Relaxed structures from a DFT study of Si2Cl6 adsorbed on bare TiN(111), ending in Ti

They can include metastable forms and reference structures, such as a clean host or a free molecule. Learned potentials proposed many of the starting structures, and made any amorphous part.

A slab (Cl6N36O12Si2Ti48, net moment 1.1 μB), relaxed in r2SCAN+rVV10 with the first 48 atoms held:
104
Lattice="10.3475 0 0 -5.1737 8.9612 0 0 0 29" pbc="T T F"
O 1.725 0 5
O 6.898 0 5
O -0.862 1.494 5
O 4.311 1.494 5
O 1.725 2.987 5
O 6.898 2.987 5
O -0.862 4.481 5
O 4.311 4.481 5
O -3.449 5.974 5
O 1.725 5.974 5
O -0.862 7.468 5
O 4.311 7.468 5
Ti 3.449 0 5.95
Ti 8.623 0 5.95
Ti 0.862 1.494 5.95
Ti 6.036 1.494 5.95
Ti -1.725 2.987 5.95
Ti 3.449 2.987 5.95
Ti 0.862 4.481 5.95
Ti 6.036 4.481 5.95
Ti -1.725 5.974 5.95
Ti 3.449 5.974 5.95
Ti -4.311 7.468 5.95
Ti 0.862 7.468 5.95
N 0 0 7.17
N 5.174 0 7.17
N 2.587 1.494 7.17
N 7.761 1.494 7.17
N 0 2.987 7.17
N 5.174 2.987 7.17
N -2.587 4.481 7.17
N 2.587 4.481 7.17
N 0 5.974 7.17
N 5.174 5.974 7.17
N -2.587 7.468 7.17
N 2.587 7.468 7.17
Ti 1.725 0 8.389
Ti 6.898 0 8.389
Ti -0.862 1.494 8.389
Ti 4.311 1.494 8.389
Ti 1.725 2.987 8.389
Ti 6.898 2.987 8.389
Ti -0.862 4.481 8.389
Ti 4.311 4.481 8.389
Ti -3.449 5.974 8.389
Ti 1.725 5.974 8.389
Ti -0.862 7.468 8.389
Ti 4.311 7.468 8.389
N 3.444 0.002 9.627
N 8.618 0.004 9.631
N 0.859 1.498 9.632
N 6.043 1.496 9.634
N -1.719 2.989 9.639
N 3.453 2.987 9.63
N 0.861 4.483 9.633
N 6.052 4.481 9.627
N -1.722 5.973 9.631
N 3.448 5.974 9.623
N -4.312 7.473 9.616
N 0.855 7.467 9.633
Ti 10.342 0.001 10.847
Ti 5.175 5.959 10.84
Ti 2.576 7.46 10.849
Ti 5.165 0.003 10.854
Ti 2.573 1.502 10.855
Ti 7.765 1.515 10.884
Ti 0.013 2.976 10.869
Ti 5.19 2.993 10.858
Ti -2.561 4.475 10.874
Ti 2.586 4.487 10.865
Ti -0.01 5.974 10.888
Ti -2.586 7.462 10.855
N 4.295 7.456 12.031
N -0.851 1.481 12.106
N 4.323 1.526 12.051
N 1.722 2.986 12.111
N 6.894 2.989 12.119
N -0.849 4.475 12.13
N 4.306 4.486 12.065
N -3.437 5.96 12.08
N 1.744 5.997 12.084
N -0.858 7.488 12.097
N -3.443 8.957 12.053
N 1.691 8.955 12.057
Ti 3.451 0.028 13.198
Ti 0.825 1.442 13.236
Ti -1.698 3.004 13.225
Ti 3.473 3.003 13.191
Ti 0.898 4.507 13.194
Ti 6.03 4.504 13.175
Ti 3.482 5.976 13.207
Ti 0.867 7.466 13.226
Ti 6.025 7.47 13.173
Ti 3.442 8.929 13.214
Ti 6.032 1.464 13.275
Ti -1.761 6.036 13.255
Cl 4.263 1.684 15.028
Cl 0.253 3.029 15.021
Cl 7.626 4.359 15.014
Cl 1.733 8.874 15.03
Si -2.799 7.736 15.087
Si 5.024 8.404 15.127
Cl -2.418 7.572 17.1
Cl 4.67 8.769 17.108

A slab (Cl6N36O12Si2Ti48), relaxed in r2SCAN+rVV10 with the first 48 atoms held:
104
Lattice="10.3475 0 0 -5.1737 8.9612 0 0 0 29" pbc="T T F"
O 1.725 0 5
O 6.898 0 5
O -0.862 1.494 5
O 4.311 1.494 5
O 1.725 2.987 5
O 6.898 2.987 5
O -0.862 4.481 5
O 4.311 4.481 5
O -3.449 5.974 5
O 1.725 5.974 5
O -0.862 7.468 5
O 4.311 7.468 5
Ti 3.449 0 5.95
Ti 8.623 0 5.95
Ti 0.862 1.494 5.95
Ti 6.036 1.494 5.95
Ti -1.725 2.987 5.95
Ti 3.449 2.987 5.95
Ti 0.862 4.481 5.95
Ti 6.036 4.481 5.95
Ti -1.725 5.974 5.95
Ti 3.449 5.974 5.95
Ti -4.311 7.468 5.95
Ti 0.862 7.468 5.95
N 0 0 7.17
N 5.174 0 7.17
N 2.587 1.494 7.17
N 7.761 1.494 7.17
N 0 2.987 7.17
N 5.174 2.987 7.17
N -2.587 4.481 7.17
N 2.587 4.481 7.17
N 0 5.974 7.17
N 5.174 5.974 7.17
N -2.587 7.468 7.17
N 2.587 7.468 7.17
Ti 1.725 0 8.389
Ti 6.898 0 8.389
Ti -0.862 1.494 8.389
Ti 4.311 1.494 8.389
Ti 1.725 2.987 8.389
Ti 6.898 2.987 8.389
Ti -0.862 4.481 8.389
Ti 4.311 4.481 8.389
Ti -3.449 5.974 8.389
Ti 1.725 5.974 8.389
Ti -0.862 7.468 8.389
Ti 4.311 7.468 8.389
N 3.454 0.011 9.606
N 0.855 1.504 9.636
N 6.035 1.496 9.622
N -1.712 2.983 9.634
N 3.442 2.994 9.628
N 0.866 4.475 9.642
N 6.037 4.49 9.622
N -1.705 5.978 9.621
N 3.441 5.976 9.634
N 0.87 7.461 9.631
N 6.028 7.474 9.619
N 3.448 8.958 9.636
Ti 2.562 1.495 10.848
Ti 7.744 1.491 10.843
Ti 5.166 2.997 10.83
Ti -2.577 4.484 10.829
Ti -2.591 7.458 10.816
Ti -0.004 0.017 10.864
Ti 0.016 2.993 10.913
Ti 2.594 4.481 10.869
Ti 0.026 5.961 10.89
Ti 5.153 5.987 10.868
Ti 2.578 7.476 10.892
Ti 0.02 8.945 10.851
N 4.336 1.497 12.013
N 6.894 3.014 12.035
N 6.893 5.961 12.017
N -0.859 7.442 12.047
N -3.471 8.947 12.04
N 6.897 0.031 12.103
N -0.855 1.503 12.126
N 1.743 2.992 12.129
N -0.875 4.487 12.113
N 4.319 4.473 12.096
N 1.732 5.984 12.136
N 4.321 7.485 12.101
Ti 3.46 0.018 13.074
Ti -1.756 6.012 13.145
Ti 6.045 1.551 13.223
Ti 3.461 2.94 13.197
Ti 8.593 2.99 13.208
Ti 6.064 4.505 13.177
Ti 3.446 5.971 13.22
Ti -4.268 7.45 13.164
Ti 3.461 8.944 13.199
Ti 0.97 1.434 13.331
Ti 0.863 4.485 13.284
Ti 0.795 7.556 13.275
Cl -0.132 2.947 14.998
Cl 6.89 3.167 15.013
Cl 2.825 4.44 15.002
Cl -0.268 6.03 15.005
Cl 2.548 7.524 14.981
Cl 5.206 8.774 14.988
Si 4.871 0.424 15.18
Si 2.788 1.179 15.202

A slab (Cl6N36O12Si2Ti48, net moment 1.3 μB), relaxed in r2SCAN+rVV10 with the first 48 atoms held:
104
Lattice="10.3475 0 0 -5.1737 8.9612 0 0 0 29" pbc="T T F"
O 1.725 0 5
O 6.898 0 5
O -0.862 1.494 5
O 4.311 1.494 5
O 1.725 2.987 5
O 6.898 2.987 5
O -0.862 4.481 5
O 4.311 4.481 5
O -3.449 5.974 5
O 1.725 5.974 5
O -0.862 7.468 5
O 4.311 7.468 5
Ti 3.449 0 5.95
Ti 8.623 0 5.95
Ti 0.862 1.494 5.95
Ti 6.036 1.494 5.95
Ti -1.725 2.987 5.95
Ti 3.449 2.987 5.95
Ti 0.862 4.481 5.95
Ti 6.036 4.481 5.95
Ti -1.725 5.974 5.95
Ti 3.449 5.974 5.95
Ti -4.311 7.468 5.95
Ti 0.862 7.468 5.95
N 0 0 7.17
N 5.174 0 7.17
N 2.587 1.494 7.17
N 7.761 1.494 7.17
N 0 2.987 7.17
N 5.174 2.987 7.17
N -2.587 4.481 7.17
N 2.587 4.481 7.17
N 0 5.974 7.17
N 5.174 5.974 7.17
N -2.587 7.468 7.17
N 2.587 7.468 7.17
Ti 1.725 0 8.389
Ti 6.898 0 8.389
Ti -0.862 1.494 8.389
Ti 4.311 1.494 8.389
Ti 1.725 2.987 8.389
Ti 6.898 2.987 8.389
Ti -0.862 4.481 8.389
Ti 4.311 4.481 8.389
Ti -3.449 5.974 8.389
Ti 1.725 5.974 8.389
Ti -0.862 7.468 8.389
Ti 4.311 7.468 8.389
N 3.457 0.001 9.62
N 8.615 0.007 9.628
N 0.864 1.494 9.63
N 6.038 1.504 9.627
N -1.725 2.987 9.637
N 3.454 2.992 9.632
N 0.863 4.478 9.639
N 6.037 4.482 9.629
N -1.71 5.966 9.629
N 3.442 5.978 9.625
N -4.311 7.474 9.617
N 0.861 7.468 9.63
Ti 2.591 1.502 10.849
Ti 5.161 5.976 10.837
Ti -2.575 7.45 10.819
Ti 2.578 7.466 10.847
Ti 5.184 0.012 10.854
Ti 10.324 0.012 10.858
Ti 7.749 1.497 10.888
Ti 0.003 2.974 10.867
Ti 5.186 2.989 10.87
Ti -2.59 4.484 10.863
Ti 2.594 4.482 10.87
Ti 0.014 5.971 10.885
N 1.723 0.006 12.012
N 6.907 0.006 12.102
N -0.847 1.517 12.101
N 4.315 1.506 12.083
N 1.705 2.976 12.084
N 6.899 3.01 12.122
N -0.862 4.479 12.087
N 4.314 4.468 12.087
N 1.733 5.941 12.104
N -3.417 5.987 12.074
N -0.857 7.46 12.053
N 4.278 7.474 12.085
Ti -4.281 7.492 13.122
Ti -1.731 8.933 13.142
Ti 8.631 0.031 13.204
Ti 5.99 1.493 13.237
Ti -1.715 2.997 13.214
Ti 3.44 2.986 13.232
Ti 6.017 4.534 13.179
Ti 3.44 5.991 13.166
Ti 0.893 7.489 13.195
Ti 0.887 1.443 13.26
Ti 0.846 4.431 13.3
Ti -1.713 6.026 13.296
Cl 5.318 3.127 15.018
Cl 2.729 7.361 14.989
Cl 1.784 2.907 15.06
Cl -1.04 4.458 15.07
Si -2.965 8.005 15.097
Si -0.396 8.558 15.102
Cl -3.236 7.934 17.137
Cl 0.122 8.764 17.072

A slab (Cl6N36O12Si2Ti48, net moment 8.8 μB), relaxed in r2SCAN+rVV10 with the first 48 atoms held:
104
Lattice="10.3475 0 0 -5.1737 8.9612 0 0 0 29" pbc="T T F"
O 1.725 0 5
O 6.898 0 5
O -0.862 1.494 5
O 4.311 1.494 5
O 1.725 2.987 5
O 6.898 2.987 5
O -0.862 4.481 5
O 4.311 4.481 5
O -3.449 5.974 5
O 1.725 5.974 5
O -0.862 7.468 5
O 4.311 7.468 5
Ti 3.449 0 5.95
Ti 8.623 0 5.95
Ti 0.862 1.494 5.95
Ti 6.036 1.494 5.95
Ti -1.725 2.987 5.95
Ti 3.449 2.987 5.95
Ti 0.862 4.481 5.95
Ti 6.036 4.481 5.95
Ti -1.725 5.974 5.95
Ti 3.449 5.974 5.95
Ti -4.311 7.468 5.95
Ti 0.862 7.468 5.95
N 0 0 7.17
N 5.174 0 7.17
N 2.587 1.494 7.17
N 7.761 1.494 7.17
N 0 2.987 7.17
N 5.174 2.987 7.17
N -2.587 4.481 7.17
N 2.587 4.481 7.17
N 0 5.974 7.17
N 5.174 5.974 7.17
N -2.587 7.468 7.17
N 2.587 7.468 7.17
Ti 1.725 0 8.389
Ti 6.898 0 8.389
Ti -0.862 1.494 8.389
Ti 4.311 1.494 8.389
Ti 1.725 2.987 8.389
Ti 6.898 2.987 8.389
Ti -0.862 4.481 8.389
Ti 4.311 4.481 8.389
Ti -3.449 5.974 8.389
Ti 1.725 5.974 8.389
Ti -0.862 7.468 8.389
Ti 4.311 7.468 8.389
N 3.449 0 9.627
N 8.626 0 9.629
N 0.862 1.493 9.627
N 6.036 1.5 9.627
N -1.725 2.993 9.627
N 3.452 2.993 9.63
N 0.868 4.484 9.627
N 6.036 4.486 9.633
N -1.726 5.977 9.629
N 3.454 5.977 9.633
N -4.312 7.467 9.633
N 0.868 7.471 9.627
Ti 5.174 0.001 10.857
Ti 2.588 1.495 10.862
Ti 7.761 1.495 10.862
Ti 0 2.988 10.857
Ti 5.178 2.993 10.87
Ti 2.59 4.487 10.87
Ti 7.755 4.48 10.87
Ti 0.001 5.975 10.862
Ti 5.175 5.977 10.897
Ti -2.593 7.469 10.871
Ti 2.59 7.462 10.87
Ti -5.169 8.957 10.871
N 1.725 0 12.085
N 6.899 0.002 12.073
N -0.856 1.497 12.072
N 4.317 1.497 12.073
N 1.725 2.994 12.073
N 6.899 2.995 12.085
N -0.861 4.482 12.073
N 4.316 4.488 12.102
N -3.45 5.978 12.101
N 1.731 5.979 12.085
N -0.862 7.475 12.072
N 4.315 7.469 12.101
Ti 3.458 0.02 13.2
Ti 8.619 0.025 13.196
Ti 0.875 1.511 13.2
Ti 6.05 1.495 13.199
Ti -1.714 2.986 13.201
Ti 3.445 2.98 13.198
Ti 0.856 4.493 13.199
Ti -1.701 5.983 13.196
Ti 0.856 7.476 13.201
Ti 6.045 4.483 13.261
Ti 3.446 5.983 13.261
Ti -4.304 7.481 13.264
Cl 6.159 4.289 15.882
Cl 3.222 5.983 15.882
Cl -4.191 7.679 15.88
Si 5.179 5.983 16.568
Si 5.183 5.989 18.904
Cl 4.258 4.306 19.573
Cl -3.241 6.032 19.562
Cl 4.188 7.636 19.563

A slab (Cl6N36O12Si2Ti48), relaxed in rev-vdW-DF2 with the first 48 atoms held:
104
Lattice="10.362 0 0 -5.181 8.9737 0 0 0 29.0406" pbc="T T F"
O 1.727 0 5.007
O 6.908 0 5.007
O -0.863 1.496 5.007
O 4.317 1.496 5.007
O 1.727 2.991 5.007
O 6.908 2.991 5.007
O -0.863 4.487 5.007
O 4.317 4.487 5.007
O -3.454 5.982 5.007
O 1.727 5.982 5.007
O -0.863 7.479 5.007
O 4.317 7.479 5.007
Ti 3.454 0 5.958
Ti 8.635 0 5.958
Ti 0.863 1.496 5.958
Ti 6.045 1.496 5.958
Ti -1.727 2.991 5.958
Ti 3.454 2.991 5.958
Ti 0.863 4.487 5.958
Ti 6.045 4.487 5.958
Ti -1.727 5.982 5.958
Ti 3.454 5.982 5.958
Ti -4.317 7.479 5.958
Ti 0.863 7.479 5.958
N 0 0 7.18
N 5.181 0 7.18
N 2.591 1.496 7.18
N 7.772 1.496 7.18
N 0 2.991 7.18
N 5.181 2.991 7.18
N -2.591 4.487 7.18
N 2.591 4.487 7.18
N 0 5.982 7.18
N 5.181 5.982 7.18
N -2.591 7.479 7.18
N 2.591 7.479 7.18
Ti 1.727 0 8.401
Ti 6.908 0 8.401
Ti -0.863 1.496 8.401
Ti 4.317 1.496 8.401
Ti 1.727 2.991 8.401
Ti 6.908 2.991 8.401
Ti -0.863 4.487 8.401
Ti 4.317 4.487 8.401
Ti -3.454 5.982 8.401
Ti 1.727 5.982 8.401
Ti -0.863 7.479 8.401
Ti 4.317 7.479 8.401
N 3.454 0.009 9.642
N 0.871 1.5 9.642
N 6.044 1.499 9.642
N 3.461 3.004 9.645
N 8.633 2.989 9.639
N 0.867 4.488 9.642
N 6.044 4.489 9.644
N -1.731 5.98 9.64
N 3.456 5.983 9.645
N 0.862 7.476 9.64
N 6.042 7.475 9.642
N 3.454 8.968 9.64
Ti -0.007 0.012 10.863
Ti 2.608 1.525 10.879
Ti 7.773 1.482 10.879
Ti -0.001 2.987 10.876
Ti 5.187 2.992 10.88
Ti 2.589 4.493 10.881
Ti 7.758 4.48 10.878
Ti -0.014 5.977 10.878
Ti 5.177 5.978 10.895
Ti -2.577 7.478 10.862
Ti 2.592 7.462 10.881
Ti -0.003 8.971 10.875
N 1.749 0.038 12.062
N 4.324 1.495 12.119
N 9.491 1.484 12.105
N 1.723 2.997 12.12
N 6.92 2.974 12.121
N -0.895 4.49 12.101
N 4.322 4.496 12.137
N -3.446 5.999 12.1
N 1.706 5.984 12.121
N -0.871 7.466 12.105
N 4.327 7.493 12.105
N 1.745 8.948 12.102
Ti 0.858 1.486 13.221
Ti 6.053 1.487 13.201
Ti -1.697 2.979 13.196
Ti 3.472 3.021 13.235
Ti 0.852 4.491 13.2
Ti -1.736 5.979 13.219
Ti -4.296 7.515 13.224
Ti 0.837 7.498 13.195
Ti -1.732 8.964 13.22
Ti 3.454 8.965 13.22
Ti 6.051 4.508 13.253
Ti 3.466 5.998 13.266
Cl 1.815 0.149 15.037
Cl 5.296 2.807 15.03
Cl 2.366 4.475 15.028
Si 5.283 6.178 15.098
Si 5.49 5.904 17.392
Cl 7.345 5.1 17.817
Cl 4.072 4.649 18.213
Cl 5.352 7.724 18.349

A slab (Cl6N36O12Si2Ti48), relaxed in vdW-DF2 with the first 48 atoms held:
104
Lattice="10.6041 0 0 -5.3021 9.1834 0 0 0 29.7192" pbc="T T F"
O 1.768 0 5.124
O 7.069 0 5.124
O -0.883 1.531 5.124
O 4.418 1.531 5.124
O 1.768 3.061 5.124
O 7.069 3.061 5.124
O -0.883 4.592 5.124
O 4.418 4.592 5.124
O -3.535 6.122 5.124
O 1.768 6.122 5.124
O -0.883 7.653 5.124
O 4.418 7.653 5.124
Ti 3.534 0 6.098
Ti 8.837 0 6.098
Ti 0.883 1.531 6.098
Ti 6.186 1.531 6.098
Ti -1.768 3.061 6.098
Ti 3.534 3.061 6.098
Ti 0.883 4.592 6.098
Ti 6.186 4.592 6.098
Ti -1.768 6.122 6.098
Ti 3.534 6.122 6.098
Ti -4.418 7.653 6.098
Ti 0.883 7.653 6.098
N 0 0 7.348
N 5.302 0 7.348
N 2.651 1.531 7.348
N 7.953 1.531 7.348
N 0 3.061 7.348
N 5.302 3.061 7.348
N -2.651 4.592 7.348
N 2.651 4.592 7.348
N 0 6.122 7.348
N 5.302 6.122 7.348
N -2.651 7.653 7.348
N 2.651 7.653 7.348
Ti 1.768 0 8.597
Ti 7.069 0 8.597
Ti -0.883 1.531 8.597
Ti 4.418 1.531 8.597
Ti 1.768 3.061 8.597
Ti 7.069 3.061 8.597
Ti -0.883 4.592 8.597
Ti 4.418 4.592 8.597
Ti -3.535 6.122 8.597
Ti 1.768 6.122 8.597
Ti -0.883 7.653 8.597
Ti 4.418 7.653 8.597
N 3.533 0.008 9.864
N 0.891 1.533 9.865
N 6.184 1.537 9.864
N 3.541 3.072 9.873
N 8.837 3.059 9.86
N 0.89 4.594 9.864
N 6.184 4.592 9.87
N -1.773 6.12 9.861
N 3.536 6.121 9.87
N 6.182 7.647 9.864
N 0.882 7.652 9.86
N 3.536 9.178 9.861
Ti -0.005 0.007 11.111
Ti 5.296 0.004 11.122
Ti 7.955 1.517 11.124
Ti 2.667 1.559 11.137
Ti 0.007 3.058 11.122
Ti 5.311 3.061 11.141
Ti 2.647 4.599 11.142
Ti 7.937 4.583 11.128
Ti -0.013 6.118 11.123
Ti 2.652 7.633 11.13
Ti -2.642 7.652 11.111
Ti 5.295 6.111 11.155
N 1.792 0.043 12.346
N 4.429 1.526 12.414
N 9.711 1.52 12.373
N 7.079 3.039 12.41
N 1.758 3.068 12.414
N -0.919 4.595 12.369
N 4.423 4.6 12.44
N -3.529 6.142 12.382
N 1.744 6.119 12.41
N -0.888 7.639 12.372
N 4.432 7.667 12.385
N 1.788 9.155 12.37
Ti 0.854 1.522 13.532
Ti 6.215 1.497 13.514
Ti -1.735 3.049 13.494
Ti 3.546 3.081 13.53
Ti 0.839 4.601 13.514
Ti -1.772 6.119 13.52
Ti -4.391 7.7 13.541
Ti 0.857 7.675 13.494
Ti -1.759 9.154 13.532
Ti 3.533 9.178 13.521
Ti 6.209 4.631 13.579
Ti 3.555 6.162 13.587
Cl 1.916 0.256 15.414
Cl 5.41 2.829 15.38
Cl 2.392 4.558 15.379
Si 5.425 6.346 15.429
Si 5.521 6.22 17.764
Cl -3.116 5.851 18.373
Cl 4.322 4.714 18.578
Cl 4.922 8.034 18.611

A slab (Cl6N36O12Si2Ti48), relaxed in rev-vdW-DF2 with the first 48 atoms held:
104
Lattice="10.362 0 0 -5.181 8.9737 0 0 0 29.0406" pbc="T T F"
O 1.727 0 5.007
O 6.908 0 5.007
O -0.863 1.496 5.007
O 4.317 1.496 5.007
O 1.727 2.991 5.007
O 6.908 2.991 5.007
O -0.863 4.487 5.007
O 4.317 4.487 5.007
O -3.454 5.982 5.007
O 1.727 5.982 5.007
O -0.863 7.479 5.007
O 4.317 7.479 5.007
Ti 3.454 0 5.958
Ti 8.635 0 5.958
Ti 0.863 1.496 5.958
Ti 6.045 1.496 5.958
Ti -1.727 2.991 5.958
Ti 3.454 2.991 5.958
Ti 0.863 4.487 5.958
Ti 6.045 4.487 5.958
Ti -1.727 5.982 5.958
Ti 3.454 5.982 5.958
Ti -4.317 7.479 5.958
Ti 0.863 7.479 5.958
N 0 0 7.18
N 5.181 0 7.18
N 2.591 1.496 7.18
N 7.772 1.496 7.18
N 0 2.991 7.18
N 5.181 2.991 7.18
N -2.591 4.487 7.18
N 2.591 4.487 7.18
N 0 5.982 7.18
N 5.181 5.982 7.18
N -2.591 7.479 7.18
N 2.591 7.479 7.18
Ti 1.727 0 8.401
Ti 6.908 0 8.401
Ti -0.863 1.496 8.401
Ti 4.317 1.496 8.401
Ti 1.727 2.991 8.401
Ti 6.908 2.991 8.401
Ti -0.863 4.487 8.401
Ti 4.317 4.487 8.401
Ti -3.454 5.982 8.401
Ti 1.727 5.982 8.401
Ti -0.863 7.479 8.401
Ti 4.317 7.479 8.401
N 3.459 0.01 9.622
N 0.855 1.506 9.648
N 6.046 1.497 9.638
N -1.714 2.987 9.647
N 3.447 2.998 9.641
N 6.045 4.496 9.636
N -1.707 5.985 9.636
N 3.446 5.986 9.648
N 0.872 7.472 9.644
N 6.036 7.484 9.634
N 3.453 8.972 9.649
N 0.867 4.483 9.654
Ti 5.174 2.998 10.846
Ti -2.585 4.491 10.847
Ti -2.595 7.464 10.83
Ti -0.003 0.02 10.878
Ti 2.571 1.495 10.861
Ti 7.765 1.496 10.868
Ti 0.018 2.998 10.92
Ti 2.599 4.49 10.881
Ti 0.026 5.972 10.9
Ti 5.163 5.991 10.882
Ti 2.585 7.49 10.902
Ti 0.016 8.959 10.864
N 4.339 1.504 12.04
N 6.909 0.03 12.129
N -0.86 1.502 12.139
N 1.739 2.995 12.14
N 6.903 3.014 12.061
N -0.876 4.493 12.132
N 4.329 4.481 12.117
N 1.733 5.991 12.148
N 6.907 5.968 12.053
N -0.86 7.457 12.066
N 4.327 7.488 12.116
N -3.472 8.96 12.063
Ti 3.468 0.024 13.092
Ti 6.043 1.54 13.238
Ti 3.448 2.964 13.205
Ti 8.614 2.988 13.221
Ti 6.074 4.502 13.188
Ti -1.739 6.021 13.163
Ti 3.434 5.976 13.238
Ti -4.282 7.466 13.171
Ti 3.48 8.943 13.223
Ti 0.935 1.444 13.323
Ti 0.863 4.49 13.309
Ti 0.804 7.551 13.288
Cl -0.129 2.943 15.028
Cl 6.879 3.137 15.032
Cl 2.822 4.447 15.034
Cl -0.26 6.03 15.04
Cl 2.566 7.544 15.011
Cl 5.261 8.779 15.023
Si 4.883 0.346 15.215
Si 2.822 1.223 15.243

A slab (Cl6N36O12Si2Ti48), relaxed in vdW-DF2 with the first 48 atoms held:
104
Lattice="10.6041 0 0 -5.3021 9.1834 0 0 0 29.7192" pbc="T T F"
O 1.768 0 5.124
O 7.069 0 5.124
O -0.883 1.531 5.124
O 4.418 1.531 5.124
O 1.768 3.061 5.124
O 7.069 3.061 5.124
O -0.883 4.592 5.124
O 4.418 4.592 5.124
O -3.535 6.122 5.124
O 1.768 6.122 5.124
O -0.883 7.653 5.124
O 4.418 7.653 5.124
Ti 3.534 0 6.098
Ti 8.837 0 6.098
Ti 0.883 1.531 6.098
Ti 6.186 1.531 6.098
Ti -1.768 3.061 6.098
Ti 3.534 3.061 6.098
Ti 0.883 4.592 6.098
Ti 6.186 4.592 6.098
Ti -1.768 6.122 6.098
Ti 3.534 6.122 6.098
Ti -4.418 7.653 6.098
Ti 0.883 7.653 6.098
N 0 0 7.348
N 5.302 0 7.348
N 2.651 1.531 7.348
N 7.953 1.531 7.348
N 0 3.061 7.348
N 5.302 3.061 7.348
N -2.651 4.592 7.348
N 2.651 4.592 7.348
N 0 6.122 7.348
N 5.302 6.122 7.348
N -2.651 7.653 7.348
N 2.651 7.653 7.348
Ti 1.768 0 8.597
Ti 7.069 0 8.597
Ti -0.883 1.531 8.597
Ti 4.418 1.531 8.597
Ti 1.768 3.061 8.597
Ti 7.069 3.061 8.597
Ti -0.883 4.592 8.597
Ti 4.418 4.592 8.597
Ti -3.535 6.122 8.597
Ti 1.768 6.122 8.597
Ti -0.883 7.653 8.597
Ti 4.418 7.653 8.597
N 3.54 0.01 9.841
N 0.876 1.539 9.874
N 6.184 1.532 9.857
N -1.754 3.055 9.871
N 3.528 3.068 9.864
N 0.886 4.585 9.882
N 6.187 4.599 9.856
N -1.748 6.124 9.857
N 3.525 6.123 9.871
N 0.89 7.646 9.869
N 6.178 7.661 9.854
N 3.534 9.18 9.874
Ti -0.004 0.02 11.136
Ti 2.623 1.532 11.112
Ti 7.934 1.527 11.104
Ti 5.297 3.07 11.098
Ti -2.641 4.591 11.094
Ti 2.659 4.59 11.134
Ti 5.281 6.136 11.127
Ti -2.653 7.644 11.076
Ti 0.021 9.168 11.119
Ti 0.016 3.062 11.189
Ti 0.028 6.108 11.158
Ti 2.641 7.656 11.16
N 4.443 1.535 12.312
N 7.063 3.086 12.339
N 7.065 6.105 12.308
N 7.069 0.032 12.409
N -0.876 1.538 12.437
N 1.785 3.068 12.437
N -0.899 4.593 12.426
N 4.428 4.586 12.396
N 1.775 6.131 12.447
N -0.885 7.627 12.352
N 4.428 7.67 12.405
N -3.553 9.165 12.351
Ti 3.555 0.028 13.401
Ti 3.547 3.008 13.514
Ti 8.792 3.051 13.529
Ti 6.211 4.623 13.492
Ti 3.544 6.117 13.538
Ti -1.809 6.164 13.461
Ti -4.372 7.615 13.477
Ti 3.542 9.174 13.512
Ti 6.186 1.585 13.557
Ti 0.883 4.597 13.599
Ti 0.805 7.752 13.596
Ti 1.021 1.465 13.666
Cl -0.145 3.004 15.373
Cl 7.039 3.291 15.405
Cl 2.932 4.557 15.379
Cl -0.313 6.18 15.386
Cl 2.603 7.734 15.352
Cl 5.382 8.94 15.368
Si 4.994 0.435 15.561
Si 2.893 1.23 15.591
